Relaxed crystal structures

Nb3ReCo2 (Fmm2), relaxed in r2SCAN:
{"group": "Fmm2", "cell": {"a": 4.878, "b": 8.58, "c": 8.456}, "sites": [["Nb", "4a", 0, 0, 0], ["Nb", "8c", 0, 0.1601, 0.342], ["Re", "4a", 0, 0, 0.6819], ["Co", "8b", 0.25, 0.25, 0.0931]]}

Nb3ReCo2 (P4/mmm), relaxed in r2SCAN:
{"group": "P4/mmm", "cell": {"a": 3.144, "c": 9.256}, "sites": [["Re", "1a", 0, 0, 0], ["Nb", "2h", 0.5, 0.5, 0.1723], ["Co", "2g", 0, 0, 0.335], ["Nb", "1d", 0.5, 0.5, 0.5]]}

ReCoSi (P4/nmm), relaxed in r2SCAN:
{"group": "P4/nmm", "origin": 1, "cell": {"a": 3.536, "c": 5.846}, "sites": [["Co", "2a", 0, 0, 0], ["Si", "2c", 0, 0.5, 0.2488], ["Re", "2c", 0, 0.5, 0.6552]]}

NbMoCo (Fmmm), relaxed in r2SCAN:
{"group": "Fmmm", "cell": {"a": 4.862, "b": 8.547, "c": 8.416}, "sites": [["Nb", "8h", 0, 0.3407, 0], ["Mo", "8i", 0, 0, 0.1569], ["Co", "8f", 0.25, 0.25, 0.25]]}

Co2ReN3 (P4/mmm), relaxed in r2SCAN:
{"group": "P4/mmm", "cell": {"a": 3.853, "c": 3.97}, "sites": [["Re", "1c", 0.5, 0.5, 0], ["Co", "2e", 0, 0.5, 0.5], ["N", "2f", 0, 0.5, 0], ["N", "1b", 0, 0, 0.5]]}

ReCoC (P63mc), relaxed in r2SCAN:
{"group": "P6_3mc", "cell": {"a": 2.786, "c": 9.389}, "sites": [["C", "2b", "1/3", "2/3", 0.25], ["Re", "2b", "1/3", "2/3", 0.6074], ["Co", "2b", "1/3", "2/3", 0.8847]]}

Zr3Co2Pd (P4/mmm), relaxed in r2SCAN:
{"group": "P4/mmm", "cell": {"a": 3.208, "c": 10.032}, "sites": [["Pd", "1a", 0, 0, 0], ["Zr", "2h", 0.5, 0.5, 0.179], ["Co", "2g", 0, 0, 0.3396], ["Zr", "1d", 0.5, 0.5, 0.5]]}

MoCoP (P4/nmm), relaxed in r2SCAN:
{"group": "P4/nmm", "origin": 1, "cell": {"a": 3.52, "c": 5.879}, "sites": [["Co", "2a", 0, 0, 0], ["P", "2c", 0, 0.5, 0.2312], ["Mo", "2c", 0, 0.5, 0.6382]]}

WCoP (P4/nmm), relaxed in r2SCAN:
{"group": "P4/nmm", "origin": 1, "cell": {"a": 3.515, "c": 5.88}, "sites": [["Co", "2a", 0, 0, 0], ["P", "2c", 0, 0.5, 0.2305], ["W", "2c", 0, 0.5, 0.6358]]}

TiTcCo (Ima2), relaxed in r2SCAN:
{"group": "Ima2", "cell": {"a": 4.763, "b": 5.812, "c": 5.825}, "sites": [["Co", "4a", 0, 0, 0], ["Ti", "4b", 0.25, 0.1583, 0.659], ["Tc", "4b", 0.25, 0.8401, 0.3429]]}

Nb3TcCo2 (Fmm2), relaxed in r2SCAN:
{"group": "Fmm2", "cell": {"a": 4.891, "b": 8.622, "c": 8.382}, "sites": [["Nb", "4a", 0, 0, 0], ["Nb", "8c", 0, 0.1603, 0.3428], ["Tc", "4a", 0, 0, 0.6855], ["Co", "8b", 0.25, 0.25, 0.0938]]}

MoCoP (P4/nmm), relaxed in PBEsol:
{"group": "P4/nmm", "origin": 1, "cell": {"a": 3.487, "c": 5.889}, "sites": [["Co", "2a", 0, 0, 0], ["P", "2c", 0, 0.5, 0.2352], ["Mo", "2c", 0, 0.5, 0.6384]]}
